Relaxed structures from a DFT study of Ru(dmbd)(CO)3 adsorbed on Ru/Si-terminated CsCl-type RuSi(110) precovered with 1.2 dmbd per nm²

They can include metastable forms and reference structures, such as a clean host or a free molecule. Learned potentials proposed many of the starting structures, and made any amorphous part.

A slab (C21H30O3Ru57Si56), relaxed in rev-vdW-DF2 with the first 56 atoms held:
167
Lattice="14.3579 0 0 -4.786 11.8446 0 0 0 27.5" pbc="T T F"
Si 3.59 0 6
Si 10.768 0 6
Ru 1.196 0.846 6
Ru 8.375 0.846 6
Si 5.982 1.692 6
Si 13.161 1.692 6
Ru 3.59 2.538 6
Ru 10.768 2.538 6
Si 1.196 3.384 6
Si 8.375 3.384 6
Ru -1.196 4.23 6
Ru 5.982 4.23 6
Si 3.59 5.076 6
Si 10.768 5.076 6
Ru 1.196 5.922 6
Ru 8.375 5.922 6
Si -1.196 6.768 6
Si 5.982 6.768 6
Ru 3.59 7.614 6
Ru 10.768 7.614 6
Si 1.197 8.46 6
Si 8.375 8.46 6
Ru -1.196 9.306 6
Ru 5.982 9.306 6
Si -3.59 10.152 6
Si 3.59 10.152 6
Ru 1.197 10.999 6
Ru 8.375 10.999 6
Si 0 0 8.072
Si 7.179 0 8.072
Ru 4.786 0.846 8.072
Ru 11.965 0.846 8.072
Si 2.393 1.692 8.072
Si 9.572 1.692 8.072
Ru 0 2.538 8.072
Ru 7.179 2.538 8.072
Si 4.786 3.384 8.072
Si 11.965 3.384 8.072
Ru 2.393 4.23 8.072
Ru 9.572 4.23 8.072
Si 0 5.076 8.072
Si 7.179 5.076 8.072
Ru -2.393 5.922 8.072
Ru 4.786 5.922 8.072
Si 2.393 6.768 8.072
Si 9.572 6.768 8.072
Ru 0 7.614 8.072
Ru 7.179 7.614 8.072
Si -2.393 8.46 8.072
Si 4.786 8.46 8.072
Ru 2.393 9.306 8.072
Ru 9.572 9.306 8.072
Si 0 10.152 8.072
Si 7.179 10.152 8.072
Ru -2.393 10.999 8.072
Ru 4.786 10.999 8.072
Ru 8.38 0.847 10.095
Ru 1.154 0.882 10.117
Ru 3.569 2.529 10.073
Ru 10.803 2.493 10.128
Ru -1.157 4.182 10.132
Ru 5.986 4.212 10.08
Ru 8.371 5.937 10.077
Ru 1.157 5.97 10.132
Ru 10.788 7.625 10.072
Ru 3.554 7.66 10.128
Ru -1.152 9.268 10.118
Ru 5.977 9.305 10.093
Ru 1.236 10.97 10.128
Ru 8.335 11.028 10.129
Si 3.587 0.011 10.164
Si 5.979 1.702 10.18
Si 1.205 3.373 10.21
Si 8.367 3.387 10.178
Si 3.599 5.063 10.159
Si 10.755 5.09 10.158
Si -1.206 6.778 10.215
Si 5.991 6.766 10.176
Si 8.378 8.448 10.181
Si -3.588 10.14 10.165
Si 3.595 10.161 10.201
Si 5.976 11.836 10.202
Si 13.159 1.69 10.271
Si 1.198 8.461 10.271
Ru 4.781 0.871 12.108
Ru 7.182 2.538 12.128
Ru 2.42 4.249 12.106
Ru 9.56 4.247 12.098
Ru 4.797 5.909 12.096
Ru 11.93 5.899 12.107
Ru 7.178 7.614 12.126
Ru 9.572 9.282 12.109
Ru -2.391 10.997 12.086
Ru 4.785 10.996 12.138
Si 7.176 0.018 12.247
Si 2.415 1.7 12.245
Si 9.558 1.714 12.237
Si 11.919 3.415 12.195
Si -0.006 5.074 12.188
Si 2.439 6.74 12.192
Si -2.417 8.447 12.241
Si 4.799 8.438 12.238
Si 7.18 10.134 12.248
Si -0.032 10.21 12.159
Si -4.753 11.786 12.158
Ru 11.972 0.842 12.34
Si 4.807 3.4 12.325
Si 7.176 5.08 12.285
Ru 2.377 9.314 12.34
Ru 0 2.506 12.351
Si 9.55 6.753 12.352
Ru 0.002 7.639 12.351
C 11.557 1.353 14.492
C -0.358 3.095 14.496
C 0.354 7.046 14.497
C 2.798 8.782 14.49
C 12.863 0.808 14.558
C -0.269 1.683 14.56
H 11.385 2.423 14.633
H -1.317 3.603 14.627
H 1.308 6.534 14.635
H 2.966 7.711 14.625
C 0.265 8.458 14.558
C 1.494 9.33 14.557
H 1.283 0.139 14.82
H -1.28 10.009 14.819
H 9.03 10.678 14.807
H 0.548 11.307 14.811
H 10.744 0.73 14.874
H 0.496 3.66 14.878
H -0.504 6.483 14.873
H 3.614 9.397 14.876
H 6.807 3.043 15.03
H 1.812 1.809 15.13
H 8.156 4.646 15.126
H -1.818 8.343 15.123
H 7.285 10.72 15.128
H 2.295 11.252 15.125
C 0.968 1.111 15.226
C -0.969 9.035 15.225
C 1.359 10.685 15.222
C 8.217 11.295 15.218
O 2.912 4.525 15.667
O 5.96 8.094 15.77
H 5.546 2.129 15.889
C 6.531 2.605 16.001
C 8.464 4.97 16.129
H 8.713 6.04 16.081
H 7.261 1.805 16.218
C 3.849 4.916 16.223
H 0.762 0.975 16.303
C 5.697 7.096 16.29
H -0.766 9.167 16.302
H 1.157 10.538 16.298
H 8.422 11.443 16.294
H 9.395 4.428 16.375
C 6.528 3.598 17.128
C 7.435 4.702 17.19
Ru 5.344 5.486 17.28
H 4.784 2.754 18.091
C 5.575 3.499 18.21
C 7.286 5.581 18.325
H 7.867 6.506 18.299
C 4.344 6.269 18.712
H 5.902 3.629 19.243
H 7.163 5.167 19.327
O 3.781 6.71 19.618

A slab (C21H30O3Ru57Si56), relaxed in rev-vdW-DF2 with the first 56 atoms held:
167
Lattice="14.3579 0 0 -4.786 11.8446 0 0 0 27.5" pbc="T T F"
Si 3.59 0 6
Si 10.768 0 6
Ru 1.196 0.846 6
Ru 8.375 0.846 6
Si 5.982 1.692 6
Si 13.161 1.692 6
Ru 3.59 2.538 6
Ru 10.768 2.538 6
Si 1.196 3.384 6
Si 8.375 3.384 6
Ru -1.196 4.23 6
Ru 5.982 4.23 6
Si 3.59 5.076 6
Si 10.768 5.076 6
Ru 1.196 5.922 6
Ru 8.375 5.922 6
Si -1.196 6.768 6
Si 5.982 6.768 6
Ru 3.59 7.614 6
Ru 10.768 7.614 6
Si 1.197 8.46 6
Si 8.375 8.46 6
Ru -1.196 9.306 6
Ru 5.982 9.306 6
Si -3.59 10.152 6
Si 3.59 10.152 6
Ru 1.197 10.999 6
Ru 8.375 10.999 6
Si 0 0 8.072
Si 7.179 0 8.072
Ru 4.786 0.846 8.072
Ru 11.965 0.846 8.072
Si 2.393 1.692 8.072
Si 9.572 1.692 8.072
Ru 0 2.538 8.072
Ru 7.179 2.538 8.072
Si 4.786 3.384 8.072
Si 11.965 3.384 8.072
Ru 2.393 4.23 8.072
Ru 9.572 4.23 8.072
Si 0 5.076 8.072
Si 7.179 5.076 8.072
Ru -2.393 5.922 8.072
Ru 4.786 5.922 8.072
Si 2.393 6.768 8.072
Si 9.572 6.768 8.072
Ru 0 7.614 8.072
Ru 7.179 7.614 8.072
Si -2.393 8.46 8.072
Si 4.786 8.46 8.072
Ru 2.393 9.306 8.072
Ru 9.572 9.306 8.072
Si 0 10.152 8.072
Si 7.179 10.152 8.072
Ru -2.393 10.999 8.072
Ru 4.786 10.999 8.072
Ru 1.168 0.845 10.073
Ru 8.347 0.848 10.076
Ru 3.591 2.539 10.064
Ru 10.77 2.539 10.063
Ru -1.171 4.236 10.079
Ru 6.009 4.239 10.078
Ru 1.172 5.979 10.126
Ru 8.351 5.981 10.126
Ru 3.57 7.663 10.129
Ru 10.751 7.664 10.126
Ru -1.178 9.262 10.137
Ru 6 9.26 10.136
Ru 1.222 10.935 10.136
Ru 8.4 10.934 10.135
Si 3.577 0.019 10.162
Si 10.756 0.017 10.159
Si 5.977 1.71 10.183
Si 13.159 1.708 10.18
Si 1.2 3.369 10.179
Si 8.375 3.369 10.178
Si 3.599 5.058 10.158
Si 10.777 5.061 10.154
Si -1.195 6.76 10.215
Si 5.982 6.759 10.217
Si -3.586 10.156 10.215
Si 3.591 10.155 10.216
Si 1.197 8.462 10.279
Si 8.376 8.461 10.276
Ru 4.784 0.85 12.098
Ru 11.961 0.848 12.092
Ru 0 2.546 12.128
Ru 7.171 2.546 12.13
Ru 2.395 4.215 12.098
Ru 9.573 4.216 12.092
Ru 4.762 5.872 12.11
Ru 11.942 5.874 12.106
Ru -2.385 11.059 12.111
Ru 4.795 11.057 12.11
Si 0.005 0.025 12.216
Si 7.183 0.023 12.221
Si -0.009 5.058 12.24
Si 7.168 5.058 12.234
Si 2.416 6.707 12.172
Si 9.597 6.708 12.17
Si -2.396 8.465 12.21
Si 4.78 8.465 12.211
Si -0.027 10.201 12.194
Si 7.151 10.199 12.192
Si 9.597 1.721 12.34
Si 11.944 3.356 12.316
Ru -0.001 7.62 12.347
Ru 7.179 7.623 12.348
Si 2.424 1.723 12.364
Si 4.759 3.352 12.357
Ru 2.395 9.268 12.362
Ru 9.578 9.266 12.357
C -0.411 8.081 14.503
C 6.761 8.102 14.498
C 1.971 9.895 14.486
C 9.162 9.89 14.482
C 0.909 7.577 14.569
C 8.076 7.583 14.558
C 2.103 8.488 14.573
C 9.28 8.482 14.567
H 0.999 10.382 14.6
H 8.193 10.382 14.591
H -0.616 9.142 14.665
H 6.568 9.165 14.658
H 1.927 5.634 14.827
H 9.066 5.628 14.789
H 10.871 6.988 14.841
H 3.708 7.012 14.857
H -1.193 7.417 14.873
H 5.972 7.447 14.87
H 2.8 10.495 14.871
H 9.995 10.483 14.868
H 0.173 5.616 15.107
H 7.319 5.634 15.103
H 5.35 11.507 15.149
H 13.019 2.097 15.212
C 1.085 6.221 15.221
C 8.241 6.224 15.206
H -3.034 8.677 15.202
H 4.145 8.708 15.206
H 8.454 2.644 15.251
H 12.035 3.831 15.277
C 10.513 7.941 15.26
C 3.341 7.964 15.269
C 12.566 1.414 15.934
C 11.13 1.321 16.049
C 11.233 3.757 16.015
H 13.127 0.485 16.065
C 10.421 2.565 16.09
C 8.929 2.654 16.249
H 10.722 4.705 16.202
C 5.661 11.832 16.161
H 1.255 6.363 16.303
H 8.435 6.363 16.285
H 3.113 7.8 16.337
H 10.285 7.774 16.328
H 6.355 11.074 16.554
H 8.646 3.598 16.735
H 9.556 0.007 16.803
H 8.506 1.825 16.832
Ru 11.938 2.55 17.721
C -0.766 3.499 17.928
O 0.228 4.085 17.973
C 12.253 1.077 18.91
C 10.856 3.502 18.989
O 12.449 0.159 19.583
O 10.179 4.1 19.709

A slab (C21H30O3Ru57Si56), relaxed in rev-vdW-DF2 with the first 56 atoms held:
167
Lattice="14.3579 0 0 -4.786 11.8446 0 0 0 27.5" pbc="T T F"
Si 3.59 0 6
Si 10.768 0 6
Ru 1.196 0.846 6
Ru 8.375 0.846 6
Si 5.982 1.692 6
Si 13.161 1.692 6
Ru 3.59 2.538 6
Ru 10.768 2.538 6
Si 1.196 3.384 6
Si 8.375 3.384 6
Ru -1.196 4.23 6
Ru 5.982 4.23 6
Si 3.59 5.076 6
Si 10.768 5.076 6
Ru 1.196 5.922 6
Ru 8.375 5.922 6
Si -1.196 6.768 6
Si 5.982 6.768 6
Ru 3.59 7.614 6
Ru 10.768 7.614 6
Si 1.197 8.46 6
Si 8.375 8.46 6
Ru -1.196 9.306 6
Ru 5.982 9.306 6
Si -3.59 10.152 6
Si 3.59 10.152 6
Ru 1.197 10.999 6
Ru 8.375 10.999 6
Si 0 0 8.072
Si 7.179 0 8.072
Ru 4.786 0.846 8.072
Ru 11.965 0.846 8.072
Si 2.393 1.692 8.072
Si 9.572 1.692 8.072
Ru 0 2.538 8.072
Ru 7.179 2.538 8.072
Si 4.786 3.384 8.072
Si 11.965 3.384 8.072
Ru 2.393 4.23 8.072
Ru 9.572 4.23 8.072
Si 0 5.076 8.072
Si 7.179 5.076 8.072
Ru -2.393 5.922 8.072
Ru 4.786 5.922 8.072
Si 2.393 6.768 8.072
Si 9.572 6.768 8.072
Ru 0 7.614 8.072
Ru 7.179 7.614 8.072
Si -2.393 8.46 8.072
Si 4.786 8.46 8.072
Ru 2.393 9.306 8.072
Ru 9.572 9.306 8.072
Si 0 10.152 8.072
Si 7.179 10.152 8.072
Ru -2.393 10.999 8.072
Ru 4.786 10.999 8.072
Ru 1.166 0.911 10.137
Ru 8.359 0.892 10.118
Ru 10.769 2.536 10.093
Ru -1.183 4.184 10.117
Ru 6.011 4.168 10.136
Ru 1.221 5.871 10.123
Ru 8.356 5.914 10.088
Ru 3.579 7.602 10.075
Ru 10.753 7.622 10.074
Ru -1.188 9.316 10.077
Ru 5.996 9.303 10.073
Ru 1.171 11.045 10.121
Ru 8.399 11.004 10.089
Si 13.15 1.691 10.219
Ru 3.59 2.537 10.18
Si 8.385 3.385 10.22
Si 3.587 5.085 10.225
Si 10.759 5.082 10.159
Si -1.213 6.789 10.168
Si 5.982 6.778 10.16
Si 1.199 8.461 10.165
Si 8.375 8.461 10.187
Si -3.591 10.144 10.162
Si 3.609 10.129 10.17
Si -1.193 11.835 10.222
Si 5.991 11.837 10.16
Si 5.99 1.694 10.267
Si 1.187 3.382 10.268
Ru 11.944 0.804 12.123
Ru 9.597 4.267 12.123
Si -0.062 5.134 12.133
Ru 11.94 5.936 12.096
Ru 4.839 5.951 12.112
Ru 0.008 7.627 12.098
Ru 7.158 7.62 12.118
Ru 2.392 9.292 12.1
Ru 9.588 9.298 12.125
Ru -2.444 10.976 12.11
Ru 4.805 10.99 12.099
Si 2.45 11.787 12.133
Si 2.39 1.639 12.182
Si 9.599 1.702 12.243
Si 4.79 3.44 12.181
Si 11.936 3.375 12.244
Si 2.436 6.795 12.245
Si -0.04 10.124 12.248
Ru 4.821 0.832 12.334
Ru 7.208 2.507 12.349
Ru 2.361 4.235 12.336
Si 7.206 5.097 12.266
Si 9.564 6.782 12.278
Si -2.379 8.447 12.311
Si 7.173 10.13 12.289
Si 9.548 11.828 12.258
Ru -0.037 2.576 12.352
Si 4.783 8.481 12.353
C 4.59 1.186 14.534
C 0.273 2.015 14.498
C 6.9 3.046 14.499
C 2.581 3.883 14.54
C 5.912 0.699 14.573
C 7.082 1.639 14.554
C 0.09 3.422 14.553
C 1.258 4.366 14.577
H 1.251 1.563 14.67
H 4.437 2.244 14.725
H 2.737 2.826 14.732
H 5.923 3.5 14.675
H 0.201 6.295 14.724
H 8.976 9.315 14.686
H 2.181 10.612 14.735
H 8.722 0.181 14.794
H -1.553 4.872 14.785
H 7.65 7.837 14.807
H 3.803 0.532 14.921
H -0.554 1.399 14.863
H 7.729 3.659 14.861
H 3.365 4.54 14.925
H 9.162 1.875 15.098
H 12.371 3.179 15.105
H 1.938 6.349 15.095
H 0.439 10.562 15.089
C 8.355 1.135 15.202
C -1.184 3.923 15.204
C 1.032 5.733 15.178
H -2.16 7.394 15.234
C 1.346 11.177 15.178
H 9.949 4.909 15.417
C 9.709 9.219 15.496
H -3.957 10.063 15.555
C 7.9 7.21 15.671
H 7.148 6.443 15.875
C 9.272 6.862 15.947
C 10.227 7.925 15.861
C -2.669 7.736 16.155
H 8.173 0.986 16.282
H -0.999 4.079 16.282
C 9.653 5.459 16.331
H 0.801 5.606 16.251
H 1.569 11.306 16.253
H -2.206 8.69 16.445
H 8.797 4.932 16.776
H -2.475 6.998 16.944
H 10.493 5.414 17.037
O 6.342 10.563 16.964
C 7.194 9.801 17.126
Ru 8.62 8.525 17.292
C 9.771 9.476 18.497
C 7.894 7.415 18.677
O -3.866 10.061 19.185
O 7.445 6.719 19.482

A slab (C21H30O3Ru57Si56), relaxed in rev-vdW-DF2 with the first 56 atoms held:
167
Lattice="14.3579 0 0 -4.786 11.8446 0 0 0 27.5" pbc="T T F"
Si 3.59 0 6
Si 10.768 0 6
Ru 1.196 0.846 6
Ru 8.375 0.846 6
Si 5.982 1.692 6
Si 13.161 1.692 6
Ru 3.59 2.538 6
Ru 10.768 2.538 6
Si 1.196 3.384 6
Si 8.375 3.384 6
Ru -1.196 4.23 6
Ru 5.982 4.23 6
Si 3.59 5.076 6
Si 10.768 5.076 6
Ru 1.196 5.922 6
Ru 8.375 5.922 6
Si -1.196 6.768 6
Si 5.982 6.768 6
Ru 3.59 7.614 6
Ru 10.768 7.614 6
Si 1.197 8.46 6
Si 8.375 8.46 6
Ru -1.196 9.306 6
Ru 5.982 9.306 6
Si -3.59 10.152 6
Si 3.59 10.152 6
Ru 1.197 10.999 6
Ru 8.375 10.999 6
Si 0 0 8.072
Si 7.179 0 8.072
Ru 4.786 0.846 8.072
Ru 11.965 0.846 8.072
Si 2.393 1.692 8.072
Si 9.572 1.692 8.072
Ru 0 2.538 8.072
Ru 7.179 2.538 8.072
Si 4.786 3.384 8.072
Si 11.965 3.384 8.072
Ru 2.393 4.23 8.072
Ru 9.572 4.23 8.072
Si 0 5.076 8.072
Si 7.179 5.076 8.072
Ru -2.393 5.922 8.072
Ru 4.786 5.922 8.072
Si 2.393 6.768 8.072
Si 9.572 6.768 8.072
Ru 0 7.614 8.072
Ru 7.179 7.614 8.072
Si -2.393 8.46 8.072
Si 4.786 8.46 8.072
Ru 2.393 9.306 8.072
Ru 9.572 9.306 8.072
Si 0 10.152 8.072
Si 7.179 10.152 8.072
Ru -2.393 10.999 8.072
Ru 4.786 10.999 8.072
Ru 8.38 0.847 10.095
Ru 1.153 0.883 10.118
Ru 3.569 2.528 10.072
Ru 10.803 2.493 10.128
Ru -1.157 4.182 10.132
Ru 5.986 4.212 10.079
Ru 8.371 5.937 10.077
Ru 1.157 5.969 10.132
Ru 10.789 7.625 10.072
Ru 3.554 7.66 10.128
Ru -1.152 9.268 10.118
Ru 5.978 9.305 10.093
Ru 1.236 10.97 10.128
Ru 8.336 11.028 10.128
Si 3.587 0.011 10.164
Si 5.98 1.702 10.18
Si 1.205 3.374 10.21
Si 8.367 3.387 10.178
Si 3.6 5.063 10.159
Si 10.755 5.09 10.159
Si -1.206 6.778 10.215
Si 5.992 6.766 10.175
Si 8.379 8.448 10.181
Si -3.589 10.139 10.165
Si 3.595 10.161 10.201
Si 5.976 11.836 10.202
Si 13.159 1.69 10.271
Si 1.198 8.461 10.271
Ru 4.781 0.871 12.108
Ru 7.182 2.538 12.127
Ru 2.421 4.249 12.106
Ru 9.56 4.247 12.098
Ru 4.797 5.91 12.095
Ru 11.929 5.9 12.108
Ru 7.178 7.614 12.126
Ru 9.572 9.281 12.11
Ru -2.391 10.997 12.086
Ru 4.785 10.996 12.139
Si 7.176 0.018 12.247
Si 2.414 1.7 12.244
Si 9.558 1.714 12.238
Si 11.919 3.415 12.195
Si -0.006 5.075 12.188
Si 2.439 6.74 12.191
Si -2.417 8.447 12.242
Si 4.8 8.438 12.238
Si 7.18 10.134 12.248
Si -0.032 10.21 12.16
Si -4.753 11.786 12.159
Ru 11.975 0.84 12.34
Si 4.808 3.401 12.323
Si 7.176 5.08 12.286
Ru 2.377 9.314 12.341
Ru -0.001 2.509 12.351
Si 9.549 6.752 12.351
Ru 0.002 7.638 12.351
C 11.56 1.351 14.492
C -0.359 3.098 14.497
C 0.353 7.046 14.498
C 2.8 8.777 14.49
C 12.866 0.808 14.559
C -0.267 1.686 14.56
H 11.385 2.42 14.633
H -1.319 3.603 14.627
H 1.305 6.532 14.637
H 2.966 7.706 14.624
C 0.267 8.459 14.559
C 1.497 9.328 14.557
H 1.289 0.145 14.819
H -1.275 10.013 14.818
H 9.038 10.681 14.809
H 0.555 11.306 14.814
H 10.748 0.726 14.874
H 0.494 3.664 14.877
H -0.507 6.485 14.874
H 3.617 9.391 14.876
H 6.764 3.031 15.033
H 1.814 1.816 15.13
H 8.128 4.622 15.127
H -1.817 8.349 15.123
H 7.292 10.719 15.128
H 2.302 11.248 15.126
C 0.971 1.116 15.226
C -0.967 9.038 15.224
C 1.365 10.683 15.223
C 8.223 11.296 15.219
O 2.911 4.526 15.652
O 5.976 8.085 15.762
H 5.495 2.13 15.893
C 6.486 2.595 16.004
C 8.445 4.937 16.13
H 8.711 6.003 16.086
H 7.208 1.787 16.219
C 3.843 4.921 16.214
H 0.766 0.979 16.303
C 5.703 7.091 16.286
H -0.763 9.171 16.302
H 1.165 10.536 16.3
H 8.426 11.444 16.295
H 9.368 4.379 16.37
C 6.495 3.586 17.131
C 7.414 4.681 17.192
Ru 5.332 5.487 17.279
H 4.743 2.763 18.095
C 5.541 3.5 18.213
C 7.275 5.563 18.325
H 7.865 6.482 18.298
C 4.33 6.281 18.703
H 5.871 3.628 19.245
H 7.147 5.152 19.328
O 3.761 6.726 19.603

A slab (C21H30O3Ru57Si56), relaxed in rev-vdW-DF2 with the first 56 atoms held:
167
Lattice="14.3579 0 0 -4.786 11.8446 0 0 0 27.5" pbc="T T F"
Si 3.59 0 6
Si 10.768 0 6
Ru 1.196 0.846 6
Ru 8.375 0.846 6
Si 5.982 1.692 6
Si 13.161 1.692 6
Ru 3.59 2.538 6
Ru 10.768 2.538 6
Si 1.196 3.384 6
Si 8.375 3.384 6
Ru -1.196 4.23 6
Ru 5.982 4.23 6
Si 3.59 5.076 6
Si 10.768 5.076 6
Ru 1.196 5.922 6
Ru 8.375 5.922 6
Si -1.196 6.768 6
Si 5.982 6.768 6
Ru 3.59 7.614 6
Ru 10.768 7.614 6
Si 1.197 8.46 6
Si 8.375 8.46 6
Ru -1.196 9.306 6
Ru 5.982 9.306 6
Si -3.59 10.152 6
Si 3.59 10.152 6
Ru 1.197 10.999 6
Ru 8.375 10.999 6
Si 0 0 8.072
Si 7.179 0 8.072
Ru 4.786 0.846 8.072
Ru 11.965 0.846 8.072
Si 2.393 1.692 8.072
Si 9.572 1.692 8.072
Ru 0 2.538 8.072
Ru 7.179 2.538 8.072
Si 4.786 3.384 8.072
Si 11.965 3.384 8.072
Ru 2.393 4.23 8.072
Ru 9.572 4.23 8.072
Si 0 5.076 8.072
Si 7.179 5.076 8.072
Ru -2.393 5.922 8.072
Ru 4.786 5.922 8.072
Si 2.393 6.768 8.072
Si 9.572 6.768 8.072
Ru 0 7.614 8.072
Ru 7.179 7.614 8.072
Si -2.393 8.46 8.072
Si 4.786 8.46 8.072
Ru 2.393 9.306 8.072
Ru 9.572 9.306 8.072
Si 0 10.152 8.072
Si 7.179 10.152 8.072
Ru -2.393 10.999 8.072
Ru 4.786 10.999 8.072
Ru 1.167 0.846 10.072
Ru 8.346 0.847 10.073
Ru 3.591 2.538 10.064
Ru 10.769 2.54 10.065
Ru -1.169 4.238 10.076
Ru 6.011 4.237 10.078
Ru 1.173 5.981 10.127
Ru 8.351 5.983 10.127
Ru 3.573 7.663 10.127
Ru 10.752 7.662 10.126
Ru -1.178 9.261 10.138
Ru 6.001 9.263 10.137
Ru 1.222 10.934 10.136
Ru 8.403 10.931 10.136
Si 3.576 0.018 10.161
Si 10.755 0.017 10.16
Si 5.978 1.711 10.183
Si 13.157 1.712 10.178
Si 1.199 3.368 10.18
Si 8.376 3.369 10.18
Si 3.599 5.057 10.156
Si 10.779 5.058 10.156
Si -1.195 6.759 10.216
Si 5.983 6.76 10.217
Si -3.585 10.155 10.214
Si 3.593 10.156 10.21
Si 1.199 8.462 10.279
Si 8.377 8.461 10.278
Ru 4.782 0.848 12.097
Ru 11.967 0.848 12.092
Ru -0.007 2.546 12.126
Ru 7.175 2.544 12.13
Ru 2.395 4.216 12.096
Ru 9.573 4.221 12.096
Ru 4.763 5.867 12.108
Ru 11.945 5.868 12.109
Ru -2.389 11.061 12.11
Ru 4.788 11.06 12.107
Si 0.001 0.022 12.214
Si 7.179 0.023 12.218
Si -0.008 5.058 12.234
Si 7.169 5.059 12.233
Si 2.42 6.707 12.171
Si 9.599 6.708 12.17
Si -2.394 8.463 12.209
Si 4.779 8.461 12.209
Si -0.029 10.201 12.193
Si 7.157 10.203 12.191
Si 9.605 1.729 12.344
Si 2.423 1.724 12.358
Si 4.759 3.349 12.355
Si 11.938 3.348 12.354
Ru 0.001 7.624 12.351
Ru 7.173 7.629 12.351
Ru 2.401 9.264 12.361
Ru 9.582 9.254 12.362
C -0.41 8.091 14.502
C 6.764 8.098 14.505
C 1.977 9.903 14.48
C 9.171 9.882 14.486
C 0.91 7.585 14.561
C 8.078 7.577 14.561
C 2.106 8.495 14.564
C 9.284 8.472 14.566
H 1.006 10.39 14.591
H 8.204 10.379 14.599
H -0.614 9.153 14.664
H 6.571 9.161 14.67
H 1.924 5.64 14.818
H 9.077 5.623 14.807
H 3.712 7.018 14.849
H 10.873 6.974 14.843
H -1.193 7.428 14.873
H 5.975 7.442 14.873
H 2.808 10.5 14.865
H 10.009 10.47 14.868
H 0.172 5.627 15.105
H 7.324 5.623 15.098
C 1.085 6.229 15.216
C 8.244 6.216 15.209
H -3.03 8.665 15.198
H 4.147 8.715 15.202
C 10.516 7.929 15.257
C 3.344 7.97 15.262
O 0.233 1.222 15.619
O 5.322 11.482 15.607
C 10.829 0.399 16.095
C 13.552 1.338 16.11
O 11.114 4.353 16.152
H 1.264 6.377 16.297
H 8.43 6.356 16.289
H 3.115 7.803 16.33
H 10.289 7.758 16.325
C 11.417 3.285 16.466
Ru 11.945 1.562 17.136
H 7.05 10.162 18.605
H 9.068 10.795 18.635
H 0.595 0.349 18.687
H 9.508 1.148 18.666
H -0.215 2.609 18.719
H 5.347 10.681 18.653
C 10.535 1.478 18.835
C 13.108 2.29 18.865
C 11.525 0.441 19.002
C 12.89 0.87 19.015
C 6.339 10.838 19.098
C 9.26 11.757 19.127
H 10.611 2.407 19.402
H 12.504 3.002 19.43
H 6.274 10.542 20.158
H 9.472 11.556 20.19
